Relaxed structures from a DFT study of an O vacancy near the interface of SiO2 on GaN(1-100)

They can include metastable forms and reference structures, such as a clean host or a free molecule. Learned potentials proposed many of the starting structures, and made any amorphous part.

A periodic cell (Ga80H4N80O69Si35, charge +1, net moment 1 μB), relaxed in r2SCAN:
268
Lattice="12.7344 0 0 0 10.3688 0 -0.7418 0.9081 25.2844" pbc="T T T"
N 10.892 4.72 0.408
Ga 1.367 2.657 0.616
Ga 10.877 2.746 0.604
N 1.388 4.653 0.624
N 4.575 4.812 0.616
Ga 10.927 7.946 0.642
N 10.863 9.9 0.633
N 7.716 4.617 0.683
Ga 7.732 8.014 0.692
Ga 4.591 2.854 0.775
Ga 4.548 8.031 0.81
N 4.609 9.986 0.843
Ga 7.72 2.695 0.903
Ga 1.381 8.1 0.89
N 1.485 10 0.894
N 7.694 9.979 0.891
Ga 9.333 5.365 1.549
Ga 12.484 5.364 1.467
Ga 12.47 0.25 1.589
N 12.48 2.184 1.581
Ga 2.959 5.402 1.585
N 9.347 7.316 1.612
N 12.532 7.337 1.596
Ga 9.335 0.211 1.719
N 2.966 2.224 1.658
N 9.379 2.156 1.714
Ga 6.169 5.408 1.652
N 2.93 7.359 1.699
N 6.154 7.354 1.679
Ga 3.051 0.298 1.809
Ga 6.152 0.255 1.834
N 6.102 2.195 1.807
N 12.503 4.776 3.346
Ga 12.503 2.816 3.429
N 2.964 4.791 3.431
N 9.343 4.768 3.411
N 12.505 9.95 3.426
Ga 2.953 2.842 3.501
Ga 9.355 2.814 3.518
N 6.15 4.786 3.485
Ga 6.158 7.989 3.527
Ga 9.344 7.967 3.466
Ga 12.511 7.991 3.476
N 9.346 9.924 3.518
Ga 6.142 2.837 3.594
Ga 2.957 8.002 3.554
N 6.147 9.938 3.607
N 2.984 9.955 3.571
Ga 1.349 5.412 4.349
Ga 1.348 0.233 4.406
Ga 10.94 0.218 4.412
N 1.35 2.187 4.377
N 4.53 2.191 4.446
N 7.763 2.177 4.44
N 10.947 2.174 4.408
Ga 4.549 5.42 4.405
Ga 7.764 5.411 4.393
Ga 10.936 5.402 4.352
N 1.351 7.365 4.421
N 4.551 7.365 4.435
N 7.761 7.356 4.415
N 10.94 7.352 4.395
Ga 4.56 0.237 4.499
Ga 7.766 0.219 4.46
Ga 1.359 2.822 6.226
Ga 10.932 2.82 6.244
N 1.361 4.778 6.191
N 4.557 4.782 6.237
N 7.758 4.775 6.227
N 10.933 4.775 6.197
N 1.363 9.96 6.233
N 10.94 9.951 6.239
Ga 4.549 2.83 6.274
Ga 7.76 2.821 6.272
Ga 1.367 8.007 6.272
Ga 4.55 8.005 6.287
Ga 7.756 8 6.264
Ga 10.947 7.998 6.251
N 4.553 9.953 6.299
N 7.756 9.951 6.277
N 2.948 2.184 7.143
Ga 2.949 5.42 7.143
N 6.158 2.186 7.163
N 9.349 2.183 7.182
N 12.513 2.181 7.153
Ga 6.164 5.415 7.158
Ga 9.351 5.41 7.159
Ga 12.513 5.415 7.152
N -0.205 7.367 7.206
N 2.952 7.372 7.205
N 6.151 7.365 7.173
N 9.359 7.361 7.16
Ga 2.948 10.599 7.179
Ga 6.156 10.598 7.182
Ga 9.354 10.597 7.173
Ga 12.52 10.596 7.174
Ga -0.228 2.827 8.985
Ga 2.958 2.828 8.971
Ga 6.163 2.833 8.998
Ga 9.338 2.827 9.026
N -0.223 4.783 8.989
N 2.953 4.785 8.97
N 6.169 4.785 8.993
N 9.35 4.776 8.996
Ga 6.144 8.007 9.018
Ga 9.367 8.008 8.996
N -0.209 9.956 8.998
N 2.955 9.96 9
N 6.147 9.956 8.996
N 9.349 9.963 8.998
Ga -0.182 8.008 9.066
Ga 2.955 8.017 9.068
N 1.366 2.169 9.857
N 4.563 2.177 9.865
N 10.929 2.193 9.939
Ga 1.368 5.448 9.911
Ga 4.556 5.433 9.88
Ga 7.767 5.399 9.942
N 7.764 7.35 9.867
Ga 1.376 10.574 9.944
Ga 4.55 10.586 9.919
Ga 7.737 10.618 9.89
Ga 10.942 10.602 9.919
N 7.738 2.205 9.956
Ga 10.928 5.406 9.952
N 4.55 7.383 9.984
N 10.95 7.359 9.952
N 1.399 7.392 10.08
Ga 1.375 2.866 11.635
Ga 4.55 2.841 11.666
N 1.361 4.828 11.717
N 4.56 4.799 11.681
Ga 7.776 8.031 11.653
N 10.947 9.949 11.73
N 4.531 9.954 11.736
N 7.722 9.976 11.684
Ga 7.711 2.83 11.822
Ga 10.937 2.845 11.779
N 7.787 4.772 11.802
N 10.907 4.792 11.8
Ga 10.958 8.002 11.776
N 1.385 9.928 11.762
Ga 4.577 8.021 11.853
Ga 1.413 8.009 12.021
N 2.947 2.223 12.517
N -0.167 2.144 12.605
N 9.336 2.145 12.647
N 6.252 7.332 12.616
Ga 9.326 10.58 12.605
N 6.086 2.138 12.724
Ga -0.215 5.368 12.749
Ga 2.982 5.409 12.66
Ga 6.146 5.377 12.656
N 9.325 7.42 12.654
Ga -0.203 10.544 12.695
Ga 6.134 10.544 12.676
Ga 2.958 10.612 12.725
Ga 9.346 5.441 12.809
N -0.241 7.321 12.907
N 3.103 7.367 13.112
H 9.369 2.42 13.631
Si 0.031 2.761 14.235
Si 2.885 2.858 14.162
O 2.874 4.446 14.162
O 5.978 4.412 14.186
O 6.103 9.537 14.2
O 9.17 9.772 14.202
H 2.873 10.28 14.2
Si 5.745 2.839 14.328
O -0.184 4.344 14.252
Si 6.381 7.965 14.264
Si 9.226 8.176 14.265
O -0.224 9.618 14.273
Si 12.158 8.076 14.513
O 9.5 5.057 14.586
O 1.498 2.287 14.774
O 4.264 2.348 14.821
Si 3.64 7.489 14.888
O 7.838 7.593 14.899
O 11.625 1.944 15.04
O 5.216 7.082 14.957
O 10.616 7.751 14.951
O 6.663 2.161 15.434
O 0.191 7.386 15.749
O 3.692 8.932 15.679
O 2.863 6.462 15.858
Si 9.382 4.749 16.159
O 7.921 4.159 16.482
Si 11.384 2.334 16.585
O 10.42 3.599 16.625
Si 7.287 2.731 16.803
O 8.271 1.508 17.11
O 0.077 2.735 17.217
O 9.601 5.927 17.25
Si 3.921 9.199 17.276
O 10.805 1.085 17.429
Si 0.129 7.615 17.362
Si 2.813 6.449 17.487
O 0.433 9.196 17.547
O 2.828 10.338 17.66
O 1.272 6.623 17.951
O 3.653 7.751 17.976
O 5.321 9.669 17.979
O 6.335 2.994 18.067
Si 9.375 1.145 18.185
O 3.462 5.137 18.17
O 11.507 7.334 18.172
Si 1.455 10.029 18.462
Si 10.139 6.598 18.609
Si 0.456 2.541 18.77
O 9.047 10.11 18.834
O 0.813 0.997 19.063
O 1.684 3.479 19.087
O 8.989 7.588 19.156
O 9.405 2.34 19.287
Si 3.137 4.046 19.329
O 4.191 2.837 19.389
Si 5.779 2.598 19.516
Si 5.669 9.89 19.572
O 11.966 3.026 19.693
O 1.845 9.036 19.662
O 6.088 1.056 19.837
O 10.462 5.666 19.923
Si 8.578 8.97 19.851
O 6.963 9.017 20.046
Si 10.605 2.503 20.361
O 4.346 9.594 20.49
O 6.425 3.459 20.741
O 3.136 4.692 20.805
Si 2.962 8.803 20.78
O 10.915 1.019 20.891
O 3.315 7.256 20.913
O 8.178 5.403 21.141
O 5.489 5.856 21.231
O 9.434 9.198 21.239
Si 9.777 5.148 21.302
O 10.114 3.569 21.462
Si 6.716 4.833 21.533
Si 3.889 5.901 21.515
O -0.634 9.169 21.653
Si 10.724 10.046 21.746
O 2.105 9.217 22.11
Si 0.618 8.861 22.642
O 10.355 5.821 22.698
O 3.479 5.793 23.095
O 6.75 4.731 23.163
O 10.637 10.59 23.266
O 8.222 11.031 23.828
O 5.387 11.041 23.895
O 2.548 11.14 23.892
O 8.285 6.69 23.974
O 0.395 9.832 23.987
Si 9.893 6.502 24.099
O 5.614 6.85 24.135
Si 6.912 5.909 24.248
Si 9.748 1.08 24.279
O 0.536 2.455 24.377
O 10.017 2.655 24.366
Si 4.025 6.611 24.363
O 10.541 7.944 24.357
Si 1.04 0.933 24.482
Si 6.84 1.149 24.526
Si 3.971 1.251 24.5
O 3.958 2.848 24.511
O 3.382 8.067 24.533
H 7.022 8.748 24.465
O 6.883 2.727 24.627
H 0.681 5.902 24.943

A periodic cell (Ga80H4N80O69Si35), relaxed in r2SCAN:
268
Lattice="12.7344 0 0 0 10.3688 0 -0.7418 0.9081 25.2844" pbc="T T T"
N 10.889 4.717 0.41
Ga 1.373 2.708 0.59
Ga 10.887 2.742 0.612
N 1.384 4.687 0.632
N 4.572 4.81 0.628
Ga 1.379 7.991 0.644
N 1.434 9.959 0.631
N 7.712 4.594 0.693
Ga 10.923 7.937 0.67
Ga 7.728 8.002 0.693
N 10.84 9.893 0.657
Ga 4.583 2.853 0.786
Ga 4.538 8.03 0.8
N 4.609 9.986 0.805
Ga 7.721 2.677 0.926
N 7.693 9.969 0.893
Ga 12.512 0.216 1.507
Ga 9.331 5.356 1.546
Ga 12.482 5.388 1.467
N 2.953 2.198 1.632
N 12.498 2.168 1.564
Ga 2.954 5.43 1.58
N 9.33 7.304 1.629
N 12.53 7.338 1.601
Ga 2.966 0.246 1.664
Ga 9.333 0.205 1.73
N 9.387 2.15 1.731
Ga 6.165 5.404 1.65
N 6.152 7.348 1.682
N 2.919 7.372 1.679
Ga 6.134 0.243 1.82
N 6.102 2.183 1.819
N 12.499 4.762 3.346
Ga 12.507 2.801 3.404
N 2.961 4.776 3.423
N 9.341 4.762 3.417
Ga 12.522 7.984 3.431
N 12.514 9.948 3.382
Ga 2.947 2.821 3.466
Ga 9.359 2.81 3.523
N 6.147 4.78 3.489
Ga 2.936 7.998 3.499
Ga 6.149 7.98 3.519
Ga 9.34 7.957 3.469
N 9.34 9.914 3.527
N 2.959 9.957 3.485
Ga 6.139 2.83 3.595
N 6.14 9.929 3.598
Ga 1.347 5.405 4.333
Ga 10.94 5.402 4.343
Ga 1.347 0.224 4.364
Ga 4.529 0.227 4.444
Ga 7.757 0.212 4.45
Ga 10.953 0.208 4.382
N 1.35 2.18 4.368
N 4.52 2.182 4.437
N 7.762 2.171 4.445
N 10.954 2.165 4.406
Ga 4.537 5.418 4.39
Ga 7.76 5.406 4.388
N 1.35 7.357 4.413
N 4.533 7.364 4.423
N 7.753 7.35 4.421
N 10.946 7.351 4.391
Ga 1.358 2.817 6.207
Ga 10.936 2.815 6.231
N 1.358 4.773 6.187
N 4.552 4.778 6.231
N 7.756 4.771 6.23
N 10.932 4.771 6.197
Ga 1.365 8.001 6.247
Ga 10.949 7.994 6.234
N 10.944 9.948 6.224
N 1.363 9.956 6.208
Ga 4.542 2.825 6.257
Ga 7.757 2.817 6.267
Ga 4.54 8.001 6.262
Ga 7.75 7.996 6.257
N 7.751 9.947 6.273
N 4.539 9.952 6.265
N 2.943 2.18 7.139
Ga 2.945 5.417 7.132
Ga 6.157 5.413 7.146
Ga 9.351 5.408 7.15
Ga 12.514 5.412 7.143
N 6.151 2.183 7.156
N 9.35 2.18 7.178
N 12.515 2.178 7.15
N -0.205 7.364 7.202
N 2.947 7.37 7.2
N 6.141 7.364 7.167
N 9.359 7.359 7.155
Ga -0.211 10.591 7.153
Ga 2.942 10.595 7.155
Ga 6.142 10.594 7.156
Ga 9.356 10.592 7.154
Ga -0.227 2.825 8.976
Ga 2.955 2.826 8.96
Ga 6.159 2.83 8.985
Ga 9.339 2.824 9.016
N -0.223 4.782 8.988
N 2.951 4.784 8.967
N 6.166 4.783 8.989
N 9.35 4.774 8.994
Ga 6.138 8.006 9.004
Ga 9.367 8.006 8.985
N -0.208 9.955 8.987
N 2.952 9.959 8.987
N 6.14 9.956 8.981
N 9.349 9.961 8.987
Ga -0.183 8.006 9.054
Ga 2.952 8.014 9.055
N 1.366 2.169 9.857
N 4.56 2.177 9.861
N 7.736 2.203 9.947
N 10.93 2.192 9.937
Ga 1.368 5.446 9.906
Ga 4.553 5.432 9.873
Ga 7.765 5.397 9.932
Ga 10.927 5.404 9.947
N 7.761 7.35 9.859
N 10.95 7.358 9.949
Ga 1.376 10.573 9.932
Ga 4.546 10.585 9.904
Ga 7.734 10.616 9.87
Ga 10.943 10.601 9.905
N 4.546 7.382 9.98
N 1.398 7.391 10.079
Ga 1.377 2.866 11.634
Ga 7.775 8.028 11.643
Ga 4.548 2.841 11.659
N 1.363 4.829 11.718
N 4.558 4.799 11.679
N 10.948 9.948 11.721
N 4.53 9.954 11.725
N 7.721 9.974 11.67
Ga 7.712 2.829 11.808
Ga 10.939 2.844 11.773
N 7.787 4.771 11.796
N 10.906 4.792 11.802
Ga 4.574 8.02 11.845
Ga 10.959 8 11.77
N 1.385 9.929 11.758
Ga 1.413 8.01 12.014
N 2.949 2.221 12.519
N -0.166 2.145 12.609
N 9.335 2.143 12.639
Ga 6.146 5.375 12.65
N 6.252 7.331 12.611
N 9.324 7.419 12.649
Ga 9.325 10.579 12.589
N 6.088 2.137 12.716
Ga -0.213 5.369 12.748
Ga 2.984 5.413 12.662
Ga -0.204 10.545 12.688
Ga 6.134 10.543 12.661
Ga 2.96 10.609 12.719
Ga 9.344 5.438 12.811
N -0.241 7.323 12.909
N 3.105 7.373 13.116
H 9.364 2.415 13.624
Si 0.034 2.762 14.239
Si 2.893 2.857 14.163
O 2.883 4.445 14.162
O 5.987 4.408 14.182
O 6.099 9.539 14.188
O 9.169 9.774 14.189
H 2.888 10.267 14.195
Si 5.757 2.834 14.322
O -0.182 4.345 14.253
Si 6.38 7.966 14.256
Si 9.226 8.178 14.257
O -0.228 9.623 14.269
Si 12.157 8.081 14.514
O 9.477 5.058 14.594
O 1.503 2.291 14.777
O 4.274 2.347 14.819
Si 3.643 7.498 14.899
O 7.836 7.6 14.893
O 10.614 7.753 14.946
O 11.63 1.948 15.05
O 5.218 7.083 14.953
O 6.686 2.155 15.421
O 3.709 8.927 15.715
O 0.188 7.401 15.757
O 2.86 6.462 15.854
Si 9.369 4.749 16.17
O 7.915 4.149 16.506
Si 11.376 2.333 16.595
O 10.416 3.602 16.623
Si 7.271 2.72 16.812
O 8.245 1.499 17.158
O 0.062 2.726 17.241
O 9.584 5.929 17.259
Si 3.932 9.171 17.324
O 10.782 1.081 17.422
Si 0.13 7.604 17.377
Si 2.804 6.424 17.485
O 0.463 9.172 17.591
O 2.847 10.317 17.708
O 1.26 6.586 17.943
O 6.275 2.981 18.04
O 3.641 7.716 17.994
O 5.335 9.611 18.037
O 3.454 5.101 18.142
Si 9.371 1.145 18.216
O 11.499 7.325 18.17
Si 1.476 10.007 18.52
Si 10.131 6.596 18.622
Si 0.452 2.524 18.794
O 9.065 10.113 18.881
O 0.811 0.982 19.078
O 1.683 3.461 19.091
O 8.991 7.596 19.174
O 9.423 2.34 19.31
Si 3.126 4.051 19.34
O 4.182 2.845 19.442
Si 5.77 2.593 19.515
Si 5.679 9.876 19.63
O 11.972 3.007 19.727
O 1.866 9.04 19.731
O 6.094 1.054 19.828
O 10.453 5.656 19.926
Si 8.614 8.972 19.908
O 6.997 9.037 20.12
Si 10.61 2.493 20.405
O 4.355 9.613 20.547
O 6.457 3.454 20.71
O 3.093 4.75 20.785
Si 2.952 8.846 20.894
O 10.906 1.018 20.957
O 3.34 7.303 21.005
O 8.174 5.407 21.154
O 5.475 5.827 21.223
Si 9.775 5.154 21.319
O 9.524 9.165 21.267
O 10.111 3.576 21.483
Si 6.712 4.82 21.531
Si 3.879 5.913 21.541
O -0.529 9.24 21.839
Si 10.791 10.035 21.822
O 2.13 9.286 22.202
O 10.364 5.835 22.699
Si 0.684 9.45 22.94
O 3.483 5.755 23.116
O 6.726 4.675 23.153
O 10.682 10.581 23.343
O 2.603 0.913 23.832
O 8.24 11.007 23.82
O 8.266 6.617 23.949
O 5.427 11.058 23.875
Si 9.874 6.502 24.103
O 5.625 6.8 24.125
Si 0.995 1.076 24.19
Si 6.904 5.845 24.249
O 0.572 8.4 24.176
Si 9.748 1.071 24.312
O 0.599 2.649 24.303
O 10.021 2.645 24.379
Si 4.035 6.597 24.369
O 10.418 7.975 24.361
Si 6.869 1.143 24.528
Si 4.018 1.289 24.481
O 4.091 2.885 24.524
O 3.471 8.078 24.514
H 7.025 8.716 24.468
O 6.968 2.717 24.645
H 0.671 5.977 24.965

A periodic cell (Ga80H4N80O69Si35, charge +1, net moment 1 μB), relaxed in r2SCAN:
268
Lattice="12.7344 0 0 0 10.3688 0 -0.7418 0.9081 25.2844" pbc="T T T"
N 10.883 4.731 0.413
Ga 10.872 2.759 0.615
N 4.561 4.814 0.616
N 1.413 9.976 0.636
Ga 1.356 2.757 0.661
N 7.706 4.602 0.685
N 1.375 4.716 0.653
Ga 10.909 7.944 0.673
Ga 1.373 8.003 0.705
Ga 7.721 8.004 0.69
N 10.83 9.902 0.658
Ga 4.571 2.855 0.77
Ga 4.537 8.026 0.815
N 4.583 9.985 0.795
Ga 7.71 2.684 0.909
N 7.679 9.973 0.879
Ga 12.468 0.237 1.54
Ga 12.463 5.403 1.486
N 2.945 2.209 1.646
N 12.481 2.182 1.576
Ga 2.957 5.439 1.595
Ga 9.319 5.363 1.552
N 9.322 7.312 1.626
N 12.521 7.358 1.607
Ga 9.313 0.212 1.73
Ga 2.981 0.267 1.708
N 9.371 2.156 1.72
Ga 6.159 5.404 1.651
N 2.914 7.385 1.691
N 6.146 7.351 1.681
Ga 6.126 0.249 1.813
N 6.084 2.188 1.799
Ga 12.492 2.815 3.428
N 2.956 4.787 3.428
N 9.333 4.768 3.415
N 12.49 4.774 3.352
N 12.507 9.957 3.388
Ga 2.944 2.835 3.491
Ga 9.345 2.816 3.522
N 6.139 4.784 3.484
Ga 2.932 8.002 3.524
Ga 6.145 7.985 3.525
Ga 9.33 7.964 3.474
Ga 12.51 7.993 3.453
N 9.33 9.922 3.522
N 2.948 9.962 3.496
Ga 6.129 2.835 3.587
N 6.128 9.936 3.586
Ga 1.34 5.413 4.347
Ga 1.336 0.236 4.383
Ga 10.937 0.216 4.394
N 1.341 2.19 4.373
N 4.517 2.187 4.438
N 7.749 2.176 4.437
N 10.939 2.172 4.406
Ga 4.536 5.423 4.402
Ga 7.752 5.41 4.394
Ga 10.928 5.409 4.355
N 1.341 7.365 4.418
N 4.53 7.37 4.427
N 7.745 7.355 4.42
N 10.935 7.358 4.394
Ga 4.529 0.234 4.458
Ga 7.746 0.217 4.453
Ga 1.352 2.824 6.222
Ga 10.926 2.821 6.241
N 1.354 4.779 6.191
N 4.549 4.782 6.233
N 7.75 4.774 6.228
N 10.926 4.776 6.199
Ga 10.942 7.999 6.245
N 1.357 9.961 6.214
N 10.937 9.953 6.225
Ga 4.54 2.829 6.266
Ga 7.75 2.821 6.268
Ga 1.36 8.006 6.263
Ga 4.537 8.005 6.275
Ga 7.745 7.999 6.264
N 4.535 9.956 6.268
N 7.744 9.951 6.27
N 2.94 2.184 7.141
Ga 2.943 5.421 7.141
N 6.147 2.186 7.158
N 9.341 2.183 7.177
N 12.508 2.182 7.152
Ga 6.154 5.416 7.155
Ga 9.345 5.411 7.157
Ga 12.508 5.416 7.152
N -0.211 7.369 7.205
N 2.944 7.374 7.203
N 6.138 7.367 7.17
N 9.352 7.363 7.158
Ga 2.939 10.599 7.166
Ga 6.139 10.598 7.166
Ga 9.348 10.596 7.161
Ga 12.517 10.596 7.163
Ga -0.23 2.828 8.983
Ga 2.955 2.829 8.968
Ga 6.158 2.833 8.992
Ga 9.335 2.827 9.022
N -0.225 4.785 8.991
N 2.95 4.786 8.97
N 6.165 4.785 8.992
N 9.348 4.777 8.996
Ga 6.137 8.008 9.013
Ga 9.364 8.009 8.992
N -0.21 9.958 8.99
N 2.951 9.962 8.991
N 6.139 9.958 8.984
N 9.347 9.964 8.988
Ga -0.185 8.01 9.063
Ga 2.951 8.017 9.065
N 1.365 2.171 9.858
N 4.559 2.179 9.864
N 10.927 2.194 9.938
Ga 1.367 5.449 9.912
Ga 4.553 5.434 9.88
Ga 7.764 5.4 9.939
N 7.76 7.352 9.863
Ga 1.374 10.575 9.939
Ga 4.545 10.587 9.912
Ga 7.732 10.618 9.878
Ga 10.94 10.604 9.911
N 7.734 2.205 9.95
Ga 10.925 5.407 9.952
N 4.545 7.384 9.985
N 10.948 7.361 9.951
N 1.396 7.394 10.081
Ga 1.379 2.868 11.637
Ga 7.777 8.031 11.649
Ga 4.551 2.842 11.665
N 1.365 4.831 11.721
N 4.56 4.8 11.684
N 4.531 9.955 11.731
N 7.723 9.976 11.675
N 10.948 9.951 11.724
Ga 7.713 2.831 11.815
Ga 10.939 2.847 11.777
N 7.788 4.773 11.8
N 10.908 4.794 11.803
Ga 10.96 8.003 11.774
N 1.386 9.931 11.761
Ga 4.577 8.021 11.853
Ga 1.414 8.012 12.021
N 2.951 2.224 12.523
N -0.164 2.147 12.608
N 9.337 2.146 12.643
N 6.255 7.332 12.616
Ga 9.326 10.581 12.596
N 6.09 2.138 12.722
Ga -0.212 5.371 12.75
Ga 2.985 5.412 12.667
Ga 6.148 5.377 12.656
N 9.327 7.422 12.654
Ga -0.203 10.547 12.692
Ga 6.135 10.545 12.668
Ga 2.96 10.612 12.724
Ga 9.346 5.442 12.812
N -0.238 7.325 12.911
N 3.108 7.372 13.122
H 9.366 2.419 13.628
Si 0.038 2.765 14.237
Si 2.896 2.859 14.168
O 2.886 4.447 14.169
O 5.99 4.409 14.188
O 6.104 9.54 14.194
O 9.174 9.776 14.196
H 2.885 10.27 14.199
Si 5.76 2.836 14.328
O -0.177 4.349 14.254
Si 6.387 7.967 14.261
Si 9.231 8.18 14.263
O -0.224 9.626 14.273
Si 12.161 8.083 14.516
O 9.489 5.068 14.595
O 1.505 2.291 14.778
O 4.277 2.348 14.825
Si 3.651 7.496 14.899
O 7.842 7.6 14.899
O 11.63 1.956 15.048
O 5.226 7.083 14.96
O 10.62 7.755 14.952
O 6.692 2.159 15.428
O 3.717 8.932 15.709
O 0.198 7.404 15.758
O 2.876 6.468 15.871
Si 9.377 4.763 16.169
O 7.923 4.163 16.506
Si 11.388 2.355 16.589
O 10.419 3.615 16.632
Si 7.29 2.73 16.809
O 8.271 1.513 17.157
O 0.078 2.766 17.221
O 9.599 5.942 17.263
Si 3.954 9.188 17.307
O 10.815 1.107 17.439
Si 0.148 7.615 17.373
Si 2.824 6.444 17.499
O 0.483 9.188 17.581
O 2.877 10.339 17.703
O 6.307 2.986 18.05
O 1.28 6.609 17.959
O 3.651 7.747 18.006
O 5.364 9.624 18.019
Si 9.397 1.158 18.213
O 3.483 5.134 18.176
O 11.522 7.338 18.181
Si 1.492 10.042 18.489
Si 10.156 6.6 18.621
Si 0.465 2.56 18.769
O 9.108 10.118 18.875
O 0.83 1.017 19.05
O 1.687 3.503 19.087
O 9.024 7.599 19.194
O 9.432 2.333 19.334
Si 3.149 4.043 19.333
O 4.181 2.815 19.392
Si 5.772 2.592 19.508
Si 5.717 9.877 19.607
O 11.984 3.031 19.71
O 1.862 9.098 19.735
O 6.1 1.056 19.841
O 10.475 5.659 19.93
Si 8.648 8.983 19.899
O 7.033 9.048 20.111
Si 10.634 2.513 20.4
O 4.398 9.565 20.531
O 6.422 3.469 20.716
O 3.159 4.678 20.813
Si 2.999 8.8 20.811
O 3.303 7.242 20.907
O 10.968 1.045 20.971
O 8.187 5.396 21.15
O 5.497 5.867 21.233
Si 9.789 5.159 21.317
O 9.554 9.191 21.272
O 10.141 3.584 21.493
Si 6.718 4.831 21.528
Si 3.896 5.898 21.522
O -0.5 9.258 21.822
Si 10.8 10.072 21.826
O 2.194 9.187 22.187
O 10.367 5.85 22.702
Si 0.747 9.238 22.837
O 3.472 5.799 23.096
O 6.732 4.694 23.153
O 10.724 10.599 23.356
O 8.245 11.025 23.815
O 2.541 11.209 23.814
O 5.402 11.049 23.864
O 8.266 6.645 23.951
Si 9.872 6.514 24.105
O 5.619 6.819 24.124
Si 6.903 5.867 24.245
O 0.579 8.459 24.201
Si 9.752 1.082 24.315
Si 1.035 1.183 24.328
O 0.636 2.723 24.331
O 10.035 2.654 24.381
Si 4.031 6.612 24.364
O 10.439 7.982 24.363
Si 6.856 1.141 24.515
Si 3.99 1.259 24.47
O 3.977 2.853 24.502
O 3.451 8.088 24.522
H 7.019 8.732 24.463
O 6.912 2.717 24.628
H 0.663 5.967 24.974
